Relaxed crystal structures

Na2NiCl4 (Cmmm), relaxed in r2SCAN+U:
{"group": "Cmmm", "cell": {"a": 8.08, "b": 10.969, "c": 3.677}, "sites": [["Na", "4e", 0.25, 0.25, 0], ["Ni", "2c", 0.5, 0, 0.5], ["Cl", "4g", 0.2961, 0, 0], ["Cl", "4j", 0, 0.2785, 0.5]]}

CsNiCl3 (P63/mmc), relaxed in r2SCAN+U:
{"group": "P6_3/mmc", "cell": {"a": 7.237, "c": 5.97}, "sites": [["Cs", "2d", "1/3", "2/3", 0.75], ["Ni", "2a", 0, 0, 0], ["Cl", "6h", 0.1523, 0.3046, 0.25]]}

CsNiCl3 (P63/mmc), relaxed in HSE06:
{"group": "P6_3/mmc", "cell": {"a": 7.335, "c": 5.992}, "sites": [["Cs", "2d", "1/3", "2/3", 0.75], ["Ni", "2a", 0, 0, 0], ["Cl", "6h", 0.1496, 0.2992, 0.25]]}

RbNiCl3 (P63/mmc), relaxed in r2SCAN+U:
{"group": "P6_3/mmc", "cell": {"a": 6.997, "c": 5.926}, "sites": [["Rb", "2d", "1/3", "2/3", 0.75], ["Ni", "2a", 0, 0, 0], ["Cl", "6h", 0.1575, 0.315, 0.25]]}

K3NiCl5 (P63/mcm), relaxed in r2SCAN+U:
{"group": "P6_3/mcm", "cell": {"a": 8.806, "c": 6.725}, "sites": [["K", "6g", 0.5818, 0, 0.25], ["Ni", "2b", 0, 0, 0], ["Cl", "6g", 0.2079, 0, 0.25], ["Cl", "4d", "1/3", "2/3", 0]]}

Cs3NiCl5 (Cmcm), relaxed in r2SCAN+U:
{"group": "Cmcm", "cell": {"a": 15.821, "b": 12.302, "c": 5.891}, "sites": [["Cs", "4c", 0, 0.6345, 0.25], ["Cs", "8g", 0.2341, 0.1321, 0.25], ["Ni", "4a", 0, 0, 0], ["Cl", "4c", 0, 0.1483, 0.25], ["Cl", "8g", 0.104, 0.912, 0.25], ["Cl", "8g", 0.1444, 0.3913, 0.25]]}

TlNiCl3 (P63/mmc), relaxed in r2SCAN+U:
{"group": "P6_3/mmc", "cell": {"a": 6.886, "c": 5.883}, "sites": [["Tl", "2d", "1/3", "2/3", 0.75], ["Ni", "2a", 0, 0, 0], ["Cl", "6h", 0.16, 0.32, 0.25]]}

Tl3NiCl5 (Cmcm), relaxed in r2SCAN+U:
{"group": "Cmcm", "cell": {"a": 14.527, "b": 11.525, "c": 5.745}, "sites": [["Tl", "4c", 0, 0.3827, 0.25], ["Tl", "8g", 0.2434, 0.8705, 0.25], ["Ni", "4a", 0, 0, 0], ["Cl", "4c", 0, 0.8409, 0.25], ["Cl", "8g", 0.1156, 0.0905, 0.25], ["Cl", "8g", 0.138, 0.593, 0.25]]}

Cs5Ni2Cl9 (C2/m), relaxed in r2SCAN+U:
{"group": "C2/m", "cell": {"a": 17.155, "b": 5.748, "c": 13.013, "beta": 124.48}, "sites": [["Cs", "2a", 0, 0, 0], ["Cs", "4i", 0.2653, 0.5, 0.3356], ["Cs", "4i", 0.5146, 0, 0.3367], ["Ni", "4e", 0.25, 0.25, 0], ["Cl", "4i", 0.1334, 0.5, -0.0008], ["Cl", "4i", 0.3708, 0.5, 0.1517], ["Cl", "4i", 0.2371, 0.5, 0.8426], ["Cl", "4i", 0.1493, 0, 0.3408], ["Cl", "2c", 0, 0, 0.5]]}

Ag7Ni2Cl11 (C2/m), relaxed in r2SCAN+U:
{"group": "C2/m", "cell": {"a": 24.826, "b": 3.674, "c": 9.837, "beta": 106.18}, "sites": [["Ag", "2c", 0, 0, 0.5], ["Ag", "4i", 0.4077, 0.5, 0.7876], ["Ag", "4i", 0.4525, 0, 0.1641], ["Ag", "4i", 0.3351, 0, 0.4328], ["Ni", "4i", 0.314, 0.5, 0.0623], ["Cl", "2a", 0, 0, 0], ["Cl", "4i", 0.2346, 0.5, 0.8535], ["Cl", "4i", 0.3574, 0, 0.9645], ["Cl", "4i", 0.3858, 0.5, 0.2788], ["Cl", "4i", 0.3167, 0.5, 0.599], ["Cl", "4i", 0.457, 0, 0.6346]]}

Li7Ni2Cl11 (C2/m), relaxed in r2SCAN+U:
{"group": "C2/m", "cell": {"a": 23.519, "b": 3.639, "c": 9.223, "beta": 106.45}, "sites": [["Li", "2c", 0, 0, 0.5], ["Li", "4i", 0.4158, 0.5, 0.7428], ["Li", "4i", 0.4544, 0, 0.1407], ["Li", "4i", 0.283, 0, 0.4195], ["Ni", "4i", 0.3212, 0.5, 0.0426], ["Cl", "2a", 0, 0, 0], ["Cl", "4i", 0.2259, 0.5, 0.8471], ["Cl", "4i", 0.358, 0, 0.9213], ["Cl", "4i", 0.4052, 0.5, 0.248], ["Cl", "4i", 0.3172, 0.5, 0.5676], ["Cl", "4i", 0.4588, 0, 0.6382]]}

Cs3Ni2Cl7 (Cmmm), relaxed in r2SCAN+U:
{"group": "Cmmm", "cell": {"a": 16.975, "b": 5.873, "c": 7.217}, "sites": [["Cs", "2a", 0, 0, 0], ["Cs", "4h", 0.3707, 0, 0.5], ["Ni", "4e", 0.25, 0.25, 0], ["Cl", "4g", 0.3662, 0, 0], ["Cl", "8o", 0.1948, 0, 0.2283], ["Cl", "2d", 0, 0, 0.5]]}

Tl5Ni2Cl9 (C2/m), relaxed in r2SCAN+U:
{"group": "C2/m", "cell": {"a": 15.282, "b": 5.699, "c": 12.724, "beta": 128.34}, "sites": [["Tl", "2a", 0, 0, 0], ["Tl", "4i", 0.2576, 0.5, 0.3269], ["Tl", "4i", 0.5467, 0, 0.3684], ["Ni", "4e", 0.25, 0.25, 0], ["Cl", "4i", 0.1114, 0.5, -0.0178], ["Cl", "4i", 0.3924, 0.5, 0.1655], ["Cl", "4i", 0.2308, 0.5, 0.8328], ["Cl", "4i", 0.1901, 0, 0.3834], ["Cl", "2c", 0, 0, 0.5]]}

Cs7Ni2Cl11 (C2/m), relaxed in r2SCAN+U:
{"group": "C2/m", "cell": {"a": 17.257, "b": 5.84, "c": 13.105, "beta": 95.48}, "sites": [["Cs", "2a", 0, 0, 0], ["Cs", "4i", 0.4128, 0, 0.2474], ["Cs", "4i", 0.1642, 0.5, 0.3028], ["Cs", "4i", 0.387, 0.5, 0.472], ["Ni", "4e", 0.25, 0.25, 0], ["Cl", "4i", 0.212, 0, 0.1276], ["Cl", "4i", 0.3636, 0, 0.9833], ["Cl", "4i", 0.18, 0, 0.8745], ["Cl", "4i", 0.0264, 0, 0.2748], ["Cl", "4i", 0.2759, 0, 0.4096], ["Cl", "2d", 0, 0.5, 0.5]]}

Fr3Ni2Cl7 (Cmmm), relaxed in r2SCAN+U:
{"group": "Cmmm", "cell": {"a": 17.262, "b": 5.91, "c": 7.345}, "sites": [["Fr", "2a", 0, 0, 0], ["Fr", "4h", 0.3709, 0, 0.5], ["Ni", "4e", 0.25, 0.25, 0], ["Cl", "4g", 0.3637, 0, 0], ["Cl", "8o", 0.1957, 0, 0.224], ["Cl", "2d", 0, 0, 0.5]]}

Fr2NiCl4 (Cmcm), relaxed in r2SCAN+U:
{"group": "Cmcm", "cell": {"a": 7.228, "b": 21.905, "c": 5.873}, "sites": [["Fr", "4c", 0.5, 0.1008, 0.25], ["Fr", "4c", 0, 0.8066, 0.25], ["Ni", "4a", 0, 0, 0], ["Cl", "4c", 0, 0.0886, 0.25], ["Cl", "8g", 0.2295, 0.9571, 0.25], ["Cl", "4c", 0.5, 0.7901, 0.25]]}

Fr3NiCl5 (C2/m), relaxed in r2SCAN+U:
{"group": "C2/m", "cell": {"a": 21.902, "b": 5.757, "c": 11.546, "beta": 117.09}, "sites": [["Fr", "4i", 0.388, 0, 0.8384], ["Fr", "4i", 0.0335, 0, 0.7261], ["Fr", "4i", 0.3187, 0, 0.4059], ["Ni", "4e", 0.25, 0.25, 0], ["Cl", "4i", 0.3486, 0, 0.1145], ["Cl", "4i", 0.2174, 0, 0.8121], ["Cl", "4i", 0.1862, 0, 0.0686], ["Cl", "2a", 0, 0, 0], ["Cl", "2d", 0, 0.5, 0.5], ["Cl", "4i", 0.3507, 0.5, 0.6087]]}
